Relaxed structures from a DFT study of the bcc Mo(110) / 7.8 O atoms per nm² / fcc Cu(111) junction

They can include metastable forms and reference structures, such as a clean host or a free molecule. Learned potentials proposed many of the starting structures, and made any amorphous part.

The stack (Cu67Mo55O6), relaxed in r2SCAN under constraints:
128
Lattice="6.7783 0 0 -0.1807 11.4159 0 0 0 33" pbc="T T F"
Mo 2.149 0.519 6.5
Mo 6.446 1.557 6.5
Mo 3.964 2.595 6.5
Mo 1.483 3.632 6.5
Mo 5.78 4.67 6.5
Mo 3.299 5.708 6.5
Mo 0.818 6.746 6.5
Mo 5.115 7.784 6.5
Mo 2.633 8.821 6.5
Mo 0.152 9.859 6.5
Mo 4.449 10.897 6.5
Mo 0 0 8.729
Mo 4.297 1.038 8.729
Mo 1.816 2.076 8.729
Mo 6.113 3.113 8.729
Mo 3.632 4.151 8.729
Mo 1.15 5.189 8.729
Mo 5.447 6.227 8.729
Mo 2.966 7.265 8.729
Mo 0.485 8.302 8.729
Mo 4.782 9.34 8.729
Mo 2.301 10.378 8.729
Mo 2.15 0.506 10.94
Mo 6.445 1.552 10.941
Mo 3.962 2.601 10.943
Mo 1.49 3.641 10.952
Mo 5.788 4.681 10.958
Mo 3.304 5.722 10.959
Mo 0.82 6.748 10.966
Mo 5.123 7.779 10.979
Mo 2.63 8.807 10.969
Mo 0.151 9.845 10.959
Mo 4.447 10.881 10.951
Mo 4.285 1.015 13.154
Mo 1.785 2.1 13.156
Mo 6.085 3.132 13.171
Mo 3.625 4.171 13.184
Mo 1.152 5.22 13.199
Mo 5.422 6.241 13.225
Mo 2.939 7.253 13.231
Mo 4.757 9.303 13.207
Mo 2.268 10.345 13.2
Mo 6.593 11.392 13.167
Mo 0.463 8.291 13.253
Mo 2.039 0.562 15.34
Mo 3.882 2.499 15.343
Mo 6.354 1.49 15.36
Mo 1.426 3.583 15.355
Mo 5.815 4.648 15.413
Mo 4.376 10.891 15.353
Mo 3.238 5.639 15.501
Mo 0.788 6.717 15.471
Mo 5.054 7.761 15.468
Mo 2.569 8.81 15.504
Mo -0.038 9.846 15.502
O 0.559 0.171 16.625
O 4.845 1.122 16.635
O 2.372 2.206 16.635
O 6.666 3.128 16.598
O 4.238 4.115 16.552
O 2.801 10.63 16.554
Cu 5.731 6.481 17.721
Cu 3.236 7.316 17.681
Cu 0.777 8.18 17.716
Cu 1.403 5.622 17.825
Cu 5.145 9.015 17.823
Cu 3.789 4.909 18.241
Cu 2.704 9.717 18.231
Cu 4.865 0.078 18.259
Cu 1.937 3.146 18.256
Cu 6.276 4.06 18.254
Cu 0.278 10.595 18.26
Cu 0.328 6.662 19.923
Cu 4.657 7.485 19.876
Cu 2.221 8.287 20.046
Cu 5.725 2.578 20.141
Cu 2.748 5.891 20.102
Cu 6.59 9.095 20.05
Cu 4.2 9.95 20.122
Cu 6.253 0.172 20.234
Cu 3.781 0.989 20.193
Cu 1.373 1.759 20.169
Cu 3.336 3.416 20.192
Cu 0.913 4.228 20.172
Cu 5.241 5.071 20.171
Cu 1.735 10.763 20.21
Cu 1.749 6.918 22.135
Cu 6.095 7.71 22.081
Cu 3.68 8.525 22.124
Cu 0.913 0.385 22.227
Cu 5.248 1.212 22.22
Cu 2.816 2.03 22.217
Cu 0.384 2.844 22.208
Cu 4.743 3.667 22.21
Cu 2.304 4.49 22.215
Cu 6.656 5.301 22.189
Cu 4.2 6.115 22.166
Cu 1.24 9.335 22.187
Cu 5.602 10.143 22.209
Cu 3.174 10.971 22.217
Cu 2.337 0.627 24.243
Cu 6.682 1.443 24.243
Cu 4.248 2.258 24.243
Cu 1.814 3.073 24.243
Cu 6.159 3.889 24.243
Cu 3.725 4.704 24.243
Cu 1.291 5.52 24.243
Cu 5.636 6.335 24.243
Cu 3.202 7.151 24.243
Cu 0.768 7.966 24.243
Cu 5.113 8.781 24.243
Cu 2.679 9.597 24.243
Cu 0.245 10.412 24.243
Cu 4.59 11.228 24.243
Cu 6.202 0.047 26.308
Cu 3.768 0.862 26.308
Cu 1.334 1.677 26.308
Cu 5.679 2.493 26.308
Cu 3.245 3.308 26.308
Cu 0.811 4.124 26.308
Cu 5.156 4.939 26.308
Cu 2.722 5.754 26.308
Cu 0.288 6.57 26.308
Cu 4.633 7.385 26.308
Cu 2.199 8.201 26.308
Cu 6.544 9.016 26.308
Cu 4.11 9.832 26.308
Cu 1.676 10.647 26.308

The stack (Cu67Mo55O6), relaxed in r2SCAN under constraints:
128
Lattice="6.7783 0 0 -0.1807 11.4159 0 0 0 33" pbc="T T F"
Mo 2.149 0.519 6.5
Mo 6.446 1.557 6.5
Mo 3.964 2.595 6.5
Mo 1.483 3.632 6.5
Mo 5.78 4.67 6.5
Mo 3.299 5.708 6.5
Mo 0.818 6.746 6.5
Mo 5.115 7.784 6.5
Mo 2.633 8.821 6.5
Mo 0.152 9.859 6.5
Mo 4.449 10.897 6.5
Mo 0 0 8.729
Mo 4.297 1.038 8.729
Mo 1.816 2.076 8.729
Mo 6.113 3.113 8.729
Mo 3.632 4.151 8.729
Mo 1.15 5.189 8.729
Mo 5.447 6.227 8.729
Mo 2.966 7.265 8.729
Mo 0.485 8.302 8.729
Mo 4.782 9.34 8.729
Mo 2.301 10.378 8.729
Mo 3.962 2.581 10.94
Mo 1.479 3.626 10.941
Mo 5.774 4.676 10.944
Mo 2.144 0.505 10.959
Mo 6.439 1.54 10.952
Mo 3.302 5.716 10.953
Mo 0.821 6.756 10.959
Mo 5.117 7.798 10.959
Mo 2.633 8.823 10.967
Mo 0.157 9.854 10.981
Mo 4.442 10.883 10.969
Mo 4.257 1.003 13.201
Mo 1.805 2.05 13.167
Mo 6.093 3.09 13.155
Mo 3.593 4.175 13.158
Mo 1.115 5.206 13.173
Mo 5.433 6.245 13.184
Mo 2.962 7.295 13.199
Mo 0.455 8.316 13.226
Mo 4.752 9.328 13.234
Mo 6.568 11.378 13.208
Mo 2.274 10.366 13.254
Mo 3.846 2.636 15.343
Mo 5.684 4.57 15.341
Mo 6.362 1.55 15.353
Mo 1.382 3.558 15.359
Mo 3.231 5.656 15.355
Mo 0.845 6.726 15.41
Mo 1.949 0.507 15.501
Mo 5.044 7.716 15.498
Mo 2.596 8.793 15.473
Mo 0.091 9.835 15.48
Mo 4.382 10.884 15.504
O 6.041 6.192 16.54
O 4.787 1.282 16.555
O 2.367 2.242 16.63
O 6.649 3.199 16.634
O 4.176 4.286 16.641
O 1.687 5.201 16.59
Cu 5.11 9.408 17.687
Cu 2.634 10.272 17.696
Cu 3.242 7.716 17.827
Cu 0.81 8.572 17.762
Cu 0.204 11.108 17.834
Cu 5.64 6.985 18.231
Cu 4.734 0.401 18.253
Cu 2.288 1.245 18.266
Cu 6.668 2.175 18.262
Cu 3.75 5.227 18.268
Cu 1.334 6.1 18.263
Cu 3.709 9.243 19.892
Cu 1.272 10.057 19.934
Cu 1.788 7.631 20.044
Cu 6.151 8.44 20.044
Cu 2.86 2.728 20.146
Cu 4.189 6.785 20.135
Cu 5.632 10.826 20.104
Cu 3.329 0.234 20.192
Cu 0.881 1.068 20.179
Cu 5.248 1.886 20.193
Cu 0.434 3.549 20.177
Cu 4.803 4.317 20.205
Cu 2.333 5.14 20.238
Cu 6.664 5.967 20.21
Cu 4.718 8.199 22.138
Cu 2.3 9.012 22.091
Cu -0.13 9.805 22.142
Cu 1.923 0.007 22.201
Cu 6.274 0.817 22.225
Cu 3.839 1.641 22.218
Cu 1.419 2.462 22.212
Cu 5.766 3.276 22.224
Cu 3.332 4.097 22.227
Cu 0.888 4.922 22.233
Cu 5.227 5.753 22.223
Cu 2.795 6.581 22.215
Cu 0.379 7.389 22.193
Cu 4.2 10.607 22.179
Cu 4.862 0.603 24.252
Cu 2.428 1.419 24.252
Cu -0.006 2.234 24.252
Cu 4.339 3.049 24.252
Cu 1.905 3.865 24.252
Cu 6.25 4.68 24.252
Cu 3.816 5.496 24.252
Cu 1.382 6.311 24.252
Cu 5.727 7.127 24.252
Cu 3.293 7.942 24.252
Cu 0.859 8.757 24.252
Cu 5.204 9.573 24.252
Cu 2.77 10.388 24.252
Cu 0.336 11.204 24.252
Cu 3.431 0.368 26.317
Cu 0.997 1.184 26.317
Cu 5.342 1.999 26.317
Cu 2.908 2.815 26.317
Cu 0.474 3.63 26.317
Cu 4.819 4.446 26.317
Cu 2.385 5.261 26.317
Cu -0.049 6.076 26.317
Cu 4.296 6.892 26.317
Cu 1.862 7.707 26.317
Cu 6.207 8.523 26.317
Cu 3.773 9.338 26.317
Cu 1.339 10.153 26.317
Cu 5.684 10.969 26.317

The stack (Cu67Mo55O6), relaxed in r2SCAN under constraints:
128
Lattice="6.7783 0 0 -0.1807 11.4159 0 0 0 33" pbc="T T F"
Mo 2.149 0.519 6.5
Mo 6.446 1.557 6.5
Mo 3.964 2.595 6.5
Mo 1.483 3.632 6.5
Mo 5.78 4.67 6.5
Mo 3.299 5.708 6.5
Mo 0.818 6.746 6.5
Mo 5.115 7.784 6.5
Mo 2.633 8.821 6.5
Mo 0.152 9.859 6.5
Mo 4.449 10.897 6.5
Mo 0 0 8.729
Mo 4.297 1.038 8.729
Mo 1.816 2.076 8.729
Mo 6.113 3.113 8.729
Mo 3.632 4.151 8.729
Mo 1.15 5.189 8.729
Mo 5.447 6.227 8.729
Mo 2.966 7.265 8.729
Mo 0.485 8.302 8.729
Mo 4.782 9.34 8.729
Mo 2.301 10.378 8.729
Mo 2.146 0.505 10.939
Mo 6.442 1.551 10.939
Mo 3.959 2.601 10.942
Mo 1.486 3.641 10.952
Mo 5.785 4.681 10.959
Mo 3.301 5.722 10.96
Mo 0.817 6.748 10.97
Mo 5.119 7.778 10.983
Mo 2.626 8.806 10.97
Mo 0.147 9.843 10.96
Mo 4.443 10.88 10.95
Mo 4.28 1.012 13.147
Mo 1.774 2.102 13.152
Mo 6.083 3.133 13.169
Mo 3.619 4.173 13.181
Mo 1.145 5.22 13.205
Mo 5.416 6.239 13.232
Mo 2.934 7.252 13.238
Mo 4.75 9.3 13.211
Mo 2.262 10.341 13.195
Mo 6.583 11.391 13.163
Mo 0.455 8.29 13.259
Mo 2.028 0.539 15.316
Mo 3.876 2.5 15.309
Mo 6.35 1.496 15.359
Mo 1.417 3.579 15.359
Mo 5.808 4.642 15.425
Mo 4.367 10.887 15.352
Mo 3.226 5.64 15.513
Mo 0.777 6.709 15.483
Mo 5.041 7.756 15.483
Mo 2.56 8.805 15.515
Mo -0.05 9.843 15.499
O 0.549 0.171 16.615
O 4.835 1.127 16.623
O 2.371 2.183 16.598
O 6.677 3.134 16.614
O 4.217 4.103 16.558
O 2.792 10.632 16.559
Cu 5.657 6.468 17.749
Cu 3.182 7.294 17.703
Cu 0.7 8.2 17.708
Cu 5.073 9.033 17.831
Cu 1.327 5.647 17.854
Cu 2.627 9.715 18.235
Cu 4.751 0.156 18.301
Cu 6.228 4.04 18.25
Cu 3.661 4.82 18.254
Cu 0.184 10.628 18.263
Cu 2.839 2.181 18.411
Cu 0.271 6.704 19.94
Cu 4.603 7.534 19.902
Cu 5.184 5.108 20.148
Cu 2.691 5.938 20.096
Cu 2.161 8.335 20.077
Cu 6.533 9.141 20.063
Cu 4.134 9.99 20.136
Cu 1.286 1.831 20.201
Cu 5.639 2.628 20.159
Cu 0.857 4.274 20.151
Cu 1.674 10.822 20.205
Cu 6.194 0.215 20.255
Cu 3.731 1.027 20.287
Cu 3.251 3.496 20.289
Cu 6.039 7.762 22.103
Cu 0.857 0.434 22.25
Cu 0.32 2.902 22.219
Cu 2.229 4.552 22.245
Cu 6.59 5.355 22.202
Cu 4.143 6.159 22.167
Cu 1.691 6.971 22.157
Cu 3.623 8.569 22.15
Cu 1.18 9.392 22.203
Cu 5.54 10.193 22.23
Cu 5.2 1.26 22.261
Cu 2.75 2.082 22.269
Cu 4.689 3.724 22.253
Cu 3.112 11.01 22.251
Cu 2.279 0.679 24.271
Cu 6.624 1.494 24.271
Cu 4.19 2.31 24.271
Cu 1.756 3.125 24.271
Cu 6.101 3.94 24.271
Cu 3.667 4.756 24.271
Cu 1.234 5.571 24.271
Cu 5.578 6.387 24.271
Cu 3.144 7.202 24.271
Cu 0.711 8.018 24.271
Cu 5.055 8.833 24.271
Cu 2.622 9.648 24.271
Cu 0.188 10.464 24.271
Cu 4.532 11.279 24.271
Cu 6.144 0.098 26.336
Cu 3.71 0.913 26.336
Cu 1.276 1.729 26.336
Cu 5.621 2.544 26.336
Cu 3.187 3.36 26.336
Cu 0.754 4.175 26.336
Cu 5.098 4.991 26.336
Cu 2.664 5.806 26.336
Cu 0.231 6.621 26.336
Cu 4.575 7.437 26.336
Cu 2.142 8.252 26.336
Cu 6.486 9.068 26.336
Cu 4.052 9.883 26.336
Cu 1.619 10.699 26.336

The stack (Cu68Mo55O6), relaxed in r2SCAN under constraints:
129
Lattice="6.7783 0 0 -0.1807 11.4159 0 0 0 33" pbc="T T F"
Mo 2.149 0.519 6.5
Mo 6.446 1.557 6.5
Mo 3.964 2.595 6.5
Mo 1.483 3.632 6.5
Mo 5.78 4.67 6.5
Mo 3.299 5.708 6.5
Mo 0.818 6.746 6.5
Mo 5.115 7.784 6.5
Mo 2.633 8.821 6.5
Mo 0.152 9.859 6.5
Mo 4.449 10.897 6.5
Mo 0 0 8.729
Mo 4.297 1.038 8.729
Mo 1.816 2.076 8.729
Mo 6.113 3.113 8.729
Mo 3.632 4.151 8.729
Mo 1.15 5.189 8.729
Mo 5.447 6.227 8.729
Mo 2.966 7.265 8.729
Mo 0.485 8.302 8.729
Mo 4.782 9.34 8.729
Mo 2.301 10.378 8.729
Mo 3.296 5.693 10.94
Mo 0.814 6.738 10.939
Mo 5.11 7.789 10.941
Mo 2.151 0.523 10.965
Mo 6.453 1.552 10.981
Mo 3.96 2.582 10.972
Mo 1.479 3.617 10.961
Mo 5.775 4.653 10.953
Mo 2.638 8.829 10.951
Mo 0.158 9.871 10.955
Mo 4.454 10.914 10.955
Mo 5.431 6.197 13.149
Mo 6.754 0.017 13.222
Mo 4.27 1.028 13.235
Mo 6.087 3.078 13.219
Mo 3.594 4.115 13.206
Mo 1.144 5.163 13.172
Mo 2.923 7.284 13.152
Mo 0.454 8.318 13.168
Mo 4.771 9.359 13.173
Mo 2.302 10.412 13.191
Mo 1.792 2.066 13.26
Mo 3.188 5.737 15.35
Mo 5.013 7.677 15.293
Mo 2.572 8.78 15.339
Mo 5.702 4.674 15.363
Mo 0.723 6.663 15.363
Mo 0.19 9.854 15.396
Mo 2.117 0.493 15.48
Mo 6.392 1.524 15.483
Mo 3.905 2.577 15.509
Mo 1.284 3.621 15.518
Mo 4.379 10.849 15.488
O 5.377 9.316 16.497
O 4.136 4.388 16.568
O 1.713 5.354 16.649
O 3.515 7.407 16.626
O 1.028 8.328 16.57
O 5.994 6.363 16.697
Cu 4.663 1.07 17.705
Cu 2.2 1.932 17.727
Cu 0.361 0.239 17.779
Cu 2.609 10.809 17.839
Cu 6.561 2.734 17.863
Cu 5.008 10.064 18.243
Cu 4.127 3.467 18.259
Cu 1.699 4.315 18.282
Cu 6.102 5.123 18.278
Cu 5.524 7.529 18.349
Cu 3.108 8.308 18.305
Cu 0.729 9.187 18.283
Cu 3.269 0.878 19.927
Cu 0.836 1.68 19.974
Cu 5.705 0.081 20.079
Cu 5.19 2.468 20.126
Cu 1.16 10.686 20.085
Cu 2.719 3.279 20.212
Cu 0.284 4.087 20.223
Cu 4.622 4.944 20.21
Cu 2.222 5.762 20.204
Cu 6.027 9.014 20.243
Cu 3.548 9.848 20.166
Cu 6.591 6.547 20.26
Cu 4.117 7.37 20.296
Cu 1.682 8.185 20.277
Cu 1.851 0.638 22.138
Cu 6.198 1.437 22.18
Cu 3.753 2.233 22.214
Cu 1.302 3.045 22.242
Cu 6.522 10.431 22.225
Cu 4.087 11.243 22.177
Cu 5.642 3.864 22.255
Cu 3.212 4.682 22.255
Cu 0.783 5.497 22.269
Cu 5.122 6.318 22.281
Cu 2.681 7.141 22.281
Cu 0.245 7.966 22.284
Cu 4.589 8.804 22.275
Cu 2.159 9.623 22.252
Cu 0.401 0.384 24.296
Cu 4.745 1.199 24.296
Cu 2.312 2.015 24.296
Cu 6.656 2.83 24.296
Cu 4.222 3.646 24.296
Cu 1.789 4.461 24.296
Cu 6.133 5.276 24.296
Cu 3.699 6.092 24.296
Cu 1.266 6.907 24.296
Cu 5.61 7.723 24.296
Cu 3.177 8.538 24.296
Cu 0.743 9.353 24.296
Cu 5.087 10.169 24.296
Cu 2.654 10.984 24.296
Cu 5.748 0.149 26.362
Cu 3.314 0.965 26.362
Cu 0.881 1.78 26.362
Cu 5.225 2.595 26.362
Cu 2.792 3.411 26.362
Cu 0.358 4.226 26.362
Cu 4.702 5.042 26.362
Cu 2.269 5.857 26.362
Cu 6.613 6.672 26.362
Cu 4.179 7.488 26.362
Cu 1.746 8.303 26.362
Cu 6.09 9.119 26.362
Cu 3.657 9.934 26.362
Cu 1.223 10.75 26.362

The stack (Cu66Mo55O6), relaxed in r2SCAN under constraints:
127
Lattice="6.7783 0 0 -0.1807 11.4159 0 0 0 33" pbc="T T F"
Mo 2.149 0.519 6.5
Mo 6.446 1.557 6.5
Mo 3.964 2.595 6.5
Mo 1.483 3.632 6.5
Mo 5.78 4.67 6.5
Mo 3.299 5.708 6.5
Mo 0.818 6.746 6.5
Mo 5.115 7.784 6.5
Mo 2.633 8.821 6.5
Mo 0.152 9.859 6.5
Mo 4.449 10.897 6.5
Mo 0 0 8.729
Mo 4.297 1.038 8.729
Mo 1.816 2.076 8.729
Mo 6.113 3.113 8.729
Mo 3.632 4.151 8.729
Mo 1.15 5.189 8.729
Mo 5.447 6.227 8.729
Mo 2.966 7.265 8.729
Mo 0.485 8.302 8.729
Mo 4.782 9.34 8.729
Mo 2.301 10.378 8.729
Mo 3.965 2.582 10.94
Mo 1.481 3.627 10.941
Mo 5.78 4.677 10.944
Mo 2.143 0.504 10.959
Mo 6.441 1.542 10.952
Mo 3.305 5.715 10.952
Mo 0.825 6.754 10.959
Mo 5.117 7.795 10.958
Mo 2.632 8.822 10.966
Mo 0.157 9.852 10.979
Mo 4.442 10.882 10.968
Mo 4.257 1.003 13.196
Mo 1.806 2.057 13.17
Mo 6.098 3.093 13.158
Mo 3.602 4.172 13.154
Mo 1.126 5.211 13.181
Mo 5.447 6.247 13.187
Mo 2.964 7.295 13.203
Mo 0.455 8.31 13.228
Mo 4.754 9.328 13.224
Mo 2.273 10.366 13.247
Mo 6.566 11.377 13.207
Mo 6.365 1.547 15.342
Mo 3.847 2.635 15.338
Mo 1.394 3.591 15.376
Mo 5.706 4.587 15.359
Mo 3.253 5.652 15.353
Mo 1.949 0.503 15.489
Mo 0.871 6.691 15.458
Mo 5.074 7.691 15.505
Mo 2.601 8.778 15.453
Mo 0.086 9.818 15.457
Mo 4.377 10.884 15.495
O 4.788 1.3 16.56
O 2.357 2.244 16.616
O 6.653 3.2 16.626
O 4.189 4.25 16.624
O 1.767 5.203 16.64
O 6.075 6.176 16.6
Cu 4.817 9.334 17.646
Cu 0.514 8.495 17.723
Cu 2.353 10.208 17.666
Cu 2.909 7.647 17.806
Cu -0.046 11.056 17.787
Cu 3.336 5.178 18.146
Cu 4.443 0.319 18.176
Cu 2.04 1.217 18.203
Cu 6.452 2.122 18.212
Cu 5.263 6.904 18.163
Cu 6.199 9.523 19.828
Cu 1.857 8.716 19.879
Cu 0.469 4.641 20.011
Cu 2.369 6.284 20.024
Cu -0.006 7.101 20.032
Cu 4.265 7.921 20.018
Cu 3.764 10.328 19.99
Cu 1.356 11.15 19.994
Cu 5.931 0.583 20.06
Cu 3.472 1.397 20.147
Cu 5.322 3.039 20.118
Cu 2.902 3.811 20.097
Cu 4.816 5.448 20.077
Cu 1.029 2.229 20.168
Cu 0.85 9.764 22.022
Cu 0.542 0.783 22.134
Cu 4.892 1.607 22.141
Cu 0.002 3.269 22.133
Cu 4.344 4.08 22.136
Cu 1.903 4.9 22.1
Cu 6.259 5.717 22.086
Cu 3.816 6.533 22.118
Cu 1.394 7.347 22.084
Cu 5.724 8.158 22.07
Cu 3.281 8.963 22.06
Cu 5.217 10.573 22.051
Cu 2.776 11.384 22.11
Cu 2.45 2.437 22.151
Cu 4.386 0.23 24.156
Cu 1.952 1.045 24.156
Cu 6.297 1.861 24.156
Cu 3.863 2.676 24.156
Cu 1.429 3.492 24.156
Cu 5.774 4.307 24.156
Cu 3.34 5.123 24.156
Cu 0.906 5.938 24.156
Cu 5.251 6.753 24.156
Cu 2.817 7.569 24.156
Cu 0.383 8.384 24.156
Cu 4.728 9.2 24.156
Cu 2.294 10.015 24.156
Cu -0.14 10.83 24.156
Cu 5.817 0.465 26.221
Cu 3.383 1.28 26.221
Cu 0.949 2.096 26.221
Cu 5.294 2.911 26.221
Cu 2.86 3.726 26.221
Cu 0.426 4.542 26.221
Cu 4.771 5.357 26.221
Cu 2.337 6.173 26.221
Cu -0.097 6.988 26.221
Cu 4.248 7.804 26.221
Cu 1.814 8.619 26.221
Cu 6.159 9.434 26.221
Cu 3.725 10.25 26.221
Cu 1.291 11.065 26.221

The stack (Cu67Mo55O6), relaxed in r2SCAN under constraints:
128
Lattice="6.7783 0 0 -0.1807 11.4159 0 0 0 33" pbc="T T F"
Mo 2.149 0.519 6.5
Mo 6.446 1.557 6.5
Mo 3.964 2.595 6.5
Mo 1.483 3.632 6.5
Mo 5.78 4.67 6.5
Mo 3.299 5.708 6.5
Mo 0.818 6.746 6.5
Mo 5.115 7.784 6.5
Mo 2.633 8.821 6.5
Mo 0.152 9.859 6.5
Mo 4.449 10.897 6.5
Mo 0 0 8.729
Mo 4.297 1.038 8.729
Mo 1.816 2.076 8.729
Mo 6.113 3.113 8.729
Mo 3.632 4.151 8.729
Mo 1.15 5.189 8.729
Mo 5.447 6.227 8.729
Mo 2.966 7.265 8.729
Mo 0.485 8.302 8.729
Mo 4.782 9.34 8.729
Mo 2.301 10.378 8.729
Mo 3.299 5.695 10.94
Mo 0.816 6.741 10.94
Mo 5.111 7.79 10.943
Mo 2.149 0.521 10.967
Mo 6.451 1.552 10.981
Mo 3.958 2.58 10.969
Mo 1.48 3.618 10.959
Mo 5.776 4.654 10.951
Mo 2.639 8.83 10.952
Mo 0.158 9.87 10.958
Mo 4.453 10.911 10.958
Mo 6.75 0.013 13.227
Mo 4.268 1.027 13.233
Mo 6.086 3.076 13.209
Mo 3.596 4.117 13.201
Mo 1.143 5.165 13.167
Mo 5.432 6.204 13.154
Mo 2.933 7.29 13.157
Mo 0.455 8.321 13.171
Mo 4.773 9.36 13.184
Mo 2.3 10.409 13.2
Mo 1.791 2.064 13.255
Mo 3.186 5.75 15.34
Mo 5.029 7.688 15.343
Mo 5.704 4.664 15.354
Mo 0.723 6.677 15.36
Mo 2.574 8.771 15.355
Mo 0.185 9.838 15.413
Mo 2.117 0.49 15.474
Mo 6.383 1.535 15.472
Mo 3.897 2.584 15.506
Mo 1.29 3.619 15.503
Mo 4.385 10.828 15.504
O 4.129 4.405 16.556
O 1.707 5.361 16.627
O 5.992 6.312 16.635
O 3.52 7.394 16.635
O 1.036 8.315 16.598
O 5.386 9.302 16.553
Cu 0.278 0.256 17.728
Cu 4.563 1.09 17.684
Cu 2.102 1.954 17.718
Cu 6.468 2.789 17.827
Cu 2.544 10.814 17.829
Cu 4.024 3.492 18.23
Cu 0.636 9.249 18.247
Cu 4.928 10.101 18.236
Cu 1.598 4.368 18.26
Cu 6.004 5.272 18.26
Cu 3.077 8.335 18.252
Cu 1.656 0.439 19.941
Cu 5.992 1.26 19.892
Cu 3.56 2.061 20.053
Cu 1.137 2.866 20.057
Cu 5.515 3.726 20.126
Cu 0.09 7.768 20.144
Cu 3.895 11.077 20.106
Cu 3.05 4.533 20.215
Cu 0.61 5.356 20.24
Cu 4.922 6.177 20.203
Cu 2.515 6.951 20.178
Cu 4.475 8.604 20.192
Cu 2.05 9.414 20.169
Cu 6.38 10.251 20.169
Cu 0.247 0.242 22.146
Cu 4.6 1.037 22.14
Cu 2.154 1.834 22.141
Cu 6.5 2.643 22.154
Cu 4.071 3.453 22.203
Cu 1.621 4.266 22.224
Cu 5.957 5.094 22.234
Cu 3.526 5.918 22.232
Cu 1.099 6.742 22.225
Cu 5.454 7.558 22.218
Cu 3.019 8.375 22.222
Cu 0.586 9.197 22.21
Cu 4.928 10.023 22.21
Cu 2.486 10.839 22.176
Cu 3.161 0.792 24.251
Cu 0.727 1.608 24.251
Cu 5.072 2.423 24.251
Cu 2.638 3.239 24.251
Cu 0.204 4.054 24.251
Cu 4.549 4.869 24.251
Cu 2.115 5.685 24.251
Cu 6.46 6.5 24.251
Cu 4.026 7.316 24.251
Cu 1.592 8.131 24.251
Cu 5.937 8.946 24.251
Cu 3.503 9.762 24.251
Cu 1.069 10.577 24.251
Cu 5.414 11.393 24.251
Cu 1.73 0.558 26.316
Cu 6.075 1.373 26.316
Cu 3.641 2.188 26.316
Cu 1.207 3.004 26.316
Cu 5.552 3.819 26.316
Cu 3.118 4.635 26.316
Cu 0.684 5.45 26.316
Cu 5.029 6.265 26.316
Cu 2.595 7.081 26.316
Cu 0.161 7.896 26.316
Cu 4.506 8.712 26.316
Cu 2.072 9.527 26.316
Cu 6.417 10.343 26.316
Cu 3.983 11.158 26.316

The stack (Cu67Mo55O6), relaxed in r2SCAN under constraints:
128
Lattice="6.7783 0 0 -0.1807 11.4159 0 0 0 33" pbc="T T F"
Mo 2.149 0.519 6.5
Mo 6.446 1.557 6.5
Mo 3.964 2.595 6.5
Mo 1.483 3.632 6.5
Mo 5.78 4.67 6.5
Mo 3.299 5.708 6.5
Mo 0.818 6.746 6.5
Mo 5.115 7.784 6.5
Mo 2.633 8.821 6.5
Mo 0.152 9.859 6.5
Mo 4.449 10.897 6.5
Mo 0 0 8.729
Mo 4.297 1.038 8.729
Mo 1.816 2.076 8.729
Mo 6.113 3.113 8.729
Mo 3.632 4.151 8.729
Mo 1.15 5.189 8.729
Mo 5.447 6.227 8.729
Mo 2.966 7.265 8.729
Mo 0.485 8.302 8.729
Mo 4.782 9.34 8.729
Mo 2.301 10.378 8.729
Mo 3.964 2.582 10.94
Mo 1.481 3.627 10.941
Mo 5.777 4.677 10.943
Mo 2.145 0.505 10.959
Mo 6.441 1.541 10.951
Mo 3.304 5.717 10.952
Mo 0.823 6.756 10.958
Mo 5.118 7.798 10.958
Mo 2.633 8.823 10.967
Mo 0.157 9.854 10.981
Mo 4.443 10.883 10.969
Mo 4.263 1.005 13.201
Mo 1.809 2.051 13.168
Mo 6.098 3.091 13.155
Mo 3.599 4.176 13.157
Mo 1.121 5.208 13.171
Mo 5.439 6.247 13.184
Mo 2.966 7.296 13.2
Mo 0.458 8.316 13.227
Mo 4.753 9.329 13.233
Mo 6.571 11.379 13.209
Mo 2.276 10.367 13.255
Mo 3.851 2.637 15.34
Mo 5.693 4.574 15.342
Mo 6.369 1.551 15.354
Mo 1.388 3.564 15.36
Mo 3.238 5.658 15.355
Mo 0.849 6.724 15.413
Mo 1.955 0.506 15.504
Mo 5.05 7.715 15.504
Mo 2.601 8.793 15.475
Mo 0.089 9.837 15.472
Mo 4.382 10.885 15.506
O 4.793 1.291 16.556
O 2.372 2.248 16.627
O 6.657 3.199 16.636
O 4.185 4.281 16.636
O 1.7 5.202 16.598
O 6.05 6.189 16.552
Cu 0.766 8.559 17.728
Cu 5.051 9.394 17.686
Cu 2.59 10.256 17.721
Cu 3.214 7.701 17.829
Cu 0.178 11.092 17.828
Cu 4.695 0.379 18.23
Cu 1.307 6.138 18.247
Cu 5.598 6.989 18.236
Cu 2.267 1.254 18.26
Cu 6.674 2.158 18.26
Cu 3.747 5.224 18.252
Cu 2.143 8.743 19.941
Cu 6.479 9.563 19.893
Cu 6.184 0.613 20.126
Cu 0.759 4.656 20.144
Cu 4.563 7.965 20.106
Cu 4.048 10.365 20.054
Cu 1.625 11.169 20.058
Cu 3.719 1.421 20.215
Cu 1.279 2.244 20.24
Cu 5.591 3.064 20.203
Cu 3.184 3.839 20.177
Cu 5.144 5.491 20.192
Cu 2.719 6.302 20.17
Cu 0.27 7.138 20.169
Cu 0.733 8.546 22.146
Cu 5.087 9.342 22.14
Cu 2.641 10.138 22.142
Cu 4.737 0.342 22.203
Cu 2.287 1.154 22.225
Cu 6.624 1.982 22.234
Cu 4.193 2.807 22.232
Cu 1.766 3.63 22.225
Cu 6.121 4.447 22.218
Cu 3.686 5.264 22.221
Cu 1.252 6.085 22.21
Cu 5.595 6.911 22.21
Cu 3.153 7.728 22.176
Cu 0.208 10.947 22.154
Cu 3.302 0.127 24.251
Cu 0.869 0.943 24.251
Cu 5.213 1.758 24.251
Cu 2.779 2.573 24.251
Cu 0.346 3.389 24.251
Cu 4.69 4.204 24.251
Cu 2.257 5.02 24.251
Cu 6.601 5.835 24.251
Cu 4.167 6.651 24.251
Cu 1.734 7.466 24.251
Cu 6.078 8.281 24.251
Cu 3.645 9.097 24.251
Cu 1.211 9.912 24.251
Cu 5.555 10.728 24.251
Cu 6.216 0.708 26.316
Cu 3.782 1.523 26.316
Cu 1.349 2.339 26.316
Cu 5.693 3.154 26.316
Cu 3.259 3.97 26.316
Cu 0.826 4.785 26.316
Cu 5.17 5.6 26.316
Cu 2.737 6.416 26.316
Cu 0.303 7.231 26.316
Cu 4.647 8.047 26.316
Cu 2.214 8.862 26.316
Cu 6.558 9.677 26.316
Cu 4.125 10.493 26.316
Cu 1.691 11.308 26.316
